Relaxed surfaces of Nb2Be3Pd (P63/mmc)

Miller indices refer to the conventional cell with roughly a = 4.9 Å, c = 7.3 Å. A slab's termination, or an adsorbate's site, needn't be the most stable one. Unless it was free, the lattice is the bulk crystal's, which may come from another functional.

A (10-10) slab (12 Be, 8 Nb and 4 Pd atoms), relaxed in RPBE:
24
Lattice="4.8729 0 0 0 7.5145 0 0 0 21.9754" pbc="T T F"
Nb 2.436 4.42 7.635
Be 0 5.636 7.614
Nb 2.436 6.852 7.635
Be 1.308 1.879 8.394
Be 3.565 1.879 8.394
Pd 0 0.04 8.783
Pd 0 3.717 8.783
Be 1.295 5.636 9.667
Be 3.578 5.636 9.667
Nb 2.436 0.484 10.321
Nb 2.436 3.273 10.321
Be 0 1.879 10.397
Be 2.436 5.636 11.578
Nb 0 4.241 11.654
Nb 0 7.031 11.654
Be 1.142 1.879 12.309
Be 3.731 1.879 12.309
Pd 2.436 3.797 13.192
Pd 2.436 7.475 13.192
Be 1.129 5.636 13.581
Be 3.744 5.636 13.581
Nb 0 0.663 14.341
Nb 0 3.095 14.341
Be 2.436 1.879 14.362

A (10-10) slab with H added as an adsorbate (24 Be, 1 H, 16 Nb and 8 Pd atoms), relaxed in RPBE with the first 24 atoms held:
49
Lattice="4.8729 7.5145 0 -4.8729 7.5145 0 0 0 21.9754" pbc="T T F"
Nb -2.436 4.42 6.385
Nb 2.436 4.42 6.385
Be 0 5.636 6.364
Nb -2.436 6.852 6.385
Nb 2.436 6.852 6.385
Be 0 13.15 6.364
Be -3.565 9.393 7.144
Be -1.308 9.393 7.144
Be 1.308 9.393 7.144
Be 3.565 9.393 7.144
Pd 0 0.04 7.533
Pd 0 3.717 7.533
Pd 0 7.554 7.533
Pd 0 11.232 7.533
Be -3.578 5.636 8.417
Be -1.295 5.636 8.417
Be 1.295 5.636 8.417
Be 3.578 5.636 8.417
Be 0 1.879 9.147
Nb -2.436 7.999 9.071
Nb 2.436 7.999 9.071
Be 0 9.393 9.147
Nb -2.436 10.788 9.071
Nb 2.436 10.788 9.071
Be -2.438 5.638 10.333
Be 2.434 5.633 10.333
Nb 0.002 4.251 10.407
Nb -0.006 7.038 10.394
Nb -0.006 11.747 10.394
Nb 0.002 14.534 10.407
Be -1.151 1.878 11.082
Be 1.113 1.879 11.091
Be -1.139 9.392 11.063
Be 1.153 9.393 11.062
Pd 2.439 3.772 11.937
Pd -2.434 7.499 11.938
Pd -2.447 3.804 11.96
Pd 2.424 7.465 11.96
Be 1.127 5.625 12.327
Be -1.134 5.657 12.325
Be -1.135 13.128 12.324
Be 1.127 13.159 12.326
Nb -0.03 0.583 13.101
Nb -0.031 3.174 13.104
Nb -0.008 8.186 13.096
Be 2.444 9.391 13.142
Nb -0.007 10.598 13.096
Be -2.559 9.393 13.212
H 0.991 1.879 14.227

A (10-10) slab with H added as an adsorbate (24 Be, 1 H, 16 Nb and 8 Pd atoms), relaxed in RPBE with the first 24 atoms held:
49
Lattice="4.8729 7.5145 0 -4.8729 7.5145 0 0 0 21.9754" pbc="T T F"
Nb -2.436 4.42 6.385
Nb 2.436 4.42 6.385
Be 0 5.636 6.364
Nb -2.436 6.852 6.385
Nb 2.436 6.852 6.385
Be 0 13.15 6.364
Be -3.565 9.393 7.144
Be -1.308 9.393 7.144
Be 1.308 9.393 7.144
Be 3.565 9.393 7.144
Pd 0 0.04 7.533
Pd 0 3.717 7.533
Pd 0 7.554 7.533
Pd 0 11.232 7.533
Be -3.578 5.636 8.417
Be -1.295 5.636 8.417
Be 1.295 5.636 8.417
Be 3.578 5.636 8.417
Be 0 1.879 9.147
Nb -2.436 7.999 9.071
Nb 2.436 7.999 9.071
Be 0 9.393 9.147
Nb -2.436 10.788 9.071
Nb 2.436 10.788 9.071
Be -2.436 5.636 10.33
Be 2.436 5.636 10.33
Nb 0 4.254 10.392
Nb 0 7.036 10.399
Nb 0 11.75 10.399
Nb 0 14.533 10.392
Be -1.13 1.879 11.095
Be 1.13 1.879 11.095
Be -1.152 9.393 11.058
Be 1.152 9.393 11.058
Pd -2.428 3.795 11.948
Pd 2.428 3.795 11.948
Pd -2.444 7.477 11.948
Pd 2.444 7.477 11.948
Be -1.127 5.647 12.33
Be 1.127 5.647 12.33
Be -1.127 13.14 12.33
Be 1.127 13.14 12.33
Nb 0 0.576 13.149
Nb 0 3.181 13.149
Nb 0 8.187 13.088
Be -2.477 9.393 13.14
Be 2.477 9.393 13.14
Nb 0 10.599 13.088
H 0 1.879 14.562

A (10-10) slab with S added as an adsorbate (24 Be, 16 Nb, 8 Pd and 1 S atoms), relaxed in RPBE with the first 24 atoms held:
49
Lattice="4.8729 7.5145 0 -4.8729 7.5145 0 0 0 21.9754" pbc="T T F"
Nb -2.436 4.42 6.385
Nb 2.436 4.42 6.385
Be 0 5.636 6.364
Nb -2.436 6.852 6.385
Nb 2.436 6.852 6.385
Be 0 13.15 6.364
Be -3.565 9.393 7.144
Be -1.308 9.393 7.144
Be 1.308 9.393 7.144
Be 3.565 9.393 7.144
Pd 0 0.04 7.533
Pd 0 3.717 7.533
Pd 0 7.554 7.533
Pd 0 11.232 7.533
Be -3.578 5.636 8.417
Be -1.295 5.636 8.417
Be 1.295 5.636 8.417
Be 3.578 5.636 8.417
Be 0 1.879 9.147
Nb -2.436 7.999 9.071
Nb 2.436 7.999 9.071
Be 0 9.393 9.147
Nb -2.436 10.788 9.071
Nb 2.436 10.788 9.071
Be 2.437 5.614 10.338
Be -2.436 5.657 10.338
Nb -0.012 4.262 10.386
Nb 0.008 7.041 10.393
Nb 0.008 11.746 10.393
Nb -0.012 14.525 10.386
Be -1.147 1.879 11.102
Be 1.103 1.879 11.141
Be -1.126 9.393 11.068
Be 1.166 9.393 11.063
Pd -2.428 7.535 11.95
Pd -2.427 11.252 11.949
Pd -2.428 3.822 11.956
Pd 2.445 7.45 11.956
Be 1.127 5.608 12.3
Be -1.129 5.672 12.315
Be -1.129 13.115 12.316
Be 1.127 13.178 12.3
Nb 0.013 8.184 13.101
Be 2.471 9.393 13.079
Nb 0.013 10.603 13.1
Nb 0.021 0.54 13.167
Nb 0.021 3.217 13.167
Be -2.515 9.393 13.384
S 0.93 1.878 15.01

A (10-10) slab with S added as an adsorbate (24 Be, 16 Nb, 8 Pd and 1 S atoms), relaxed in RPBE with the first 24 atoms held:
49
Lattice="4.8729 7.5145 0 -4.8729 7.5145 0 0 0 21.9754" pbc="T T F"
Nb -2.436 4.42 6.385
Nb 2.436 4.42 6.385
Be 0 5.636 6.364
Nb -2.436 6.852 6.385
Nb 2.436 6.852 6.385
Be 0 13.15 6.364
Be -3.565 9.393 7.144
Be -1.308 9.393 7.144
Be 1.308 9.393 7.144
Be 3.565 9.393 7.144
Pd 0 0.04 7.533
Pd 0 3.717 7.533
Pd 0 7.554 7.533
Pd 0 11.232 7.533
Be -3.578 5.636 8.417
Be -1.295 5.636 8.417
Be 1.295 5.636 8.417
Be 3.578 5.636 8.417
Be 0 1.879 9.147
Nb -2.436 7.999 9.071
Nb 2.436 7.999 9.071
Be 0 9.393 9.147
Nb -2.436 10.788 9.071
Nb 2.436 10.788 9.071
Be -2.437 5.634 10.342
Be 2.436 5.622 10.322
Nb -0.019 4.238 10.393
Nb -0.004 7.035 10.416
Nb 0.018 11.753 10.393
Nb 0.004 14.55 10.417
Be -1.139 1.891 11.087
Be 1.119 1.872 11.085
Be -1.119 9.386 11.085
Be 1.139 9.405 11.087
Pd 2.436 7.452 11.844
Pd 2.437 3.781 11.931
Pd -2.437 3.799 11.961
Pd -2.437 7.497 11.967
Be 1.106 5.601 12.281
Be -1.132 5.659 12.331
Be -1.106 13.115 12.283
Be 1.131 13.172 12.332
Nb 0.031 3.153 13.092
Nb -0.03 10.666 13.093
Nb -0.051 0.686 13.171
Nb 0.052 8.2 13.17
Be -2.436 9.396 13.158
Be 2.437 9.459 13.206
S 2.437 7.747 14.311

A (10-10) slab with S added as an adsorbate (24 Be, 16 Nb, 8 Pd and 1 S atoms), relaxed in RPBE with the first 24 atoms held:
49
Lattice="4.8729 7.5145 0 -4.8729 7.5145 0 0 0 21.9754" pbc="T T F"
Nb -2.436 4.42 6.385
Nb 2.436 4.42 6.385
Be 0 5.636 6.364
Nb -2.436 6.852 6.385
Nb 2.436 6.852 6.385
Be 0 13.15 6.364
Be -3.565 9.393 7.144
Be -1.308 9.393 7.144
Be 1.308 9.393 7.144
Be 3.565 9.393 7.144
Pd 0 0.04 7.533
Pd 0 3.717 7.533
Pd 0 7.554 7.533
Pd 0 11.232 7.533
Be -3.578 5.636 8.417
Be -1.295 5.636 8.417
Be 1.295 5.636 8.417
Be 3.578 5.636 8.417
Be 0 1.879 9.147
Nb -2.436 7.999 9.071
Nb 2.436 7.999 9.071
Be 0 9.393 9.147
Nb -2.436 10.788 9.071
Nb 2.436 10.788 9.071
Be -2.437 5.636 10.35
Be 2.437 5.636 10.35
Nb 0 4.241 10.403
Nb 0 7.03 10.403
Nb 0 11.769 10.399
Nb 0 14.532 10.399
Be -1.122 1.866 11.084
Be 1.122 1.866 11.084
Be -1.123 9.405 11.084
Be 1.123 9.405 11.084
Pd -2.417 3.789 11.921
Pd 2.417 3.789 11.921
Pd -2.417 7.482 11.921
Pd 2.417 7.482 11.921
Be -1.112 5.636 12.356
Be 1.112 5.636 12.356
Be -1.156 13.151 12.513
Be 1.156 13.151 12.514
Nb 0 0.496 13.059
Nb 0 3.167 13.103
Nb 0 8.104 13.103
Be -2.436 9.393 13.099
Be 2.437 9.393 13.099
Nb 0 10.775 13.06
S 0 13.15 14.279
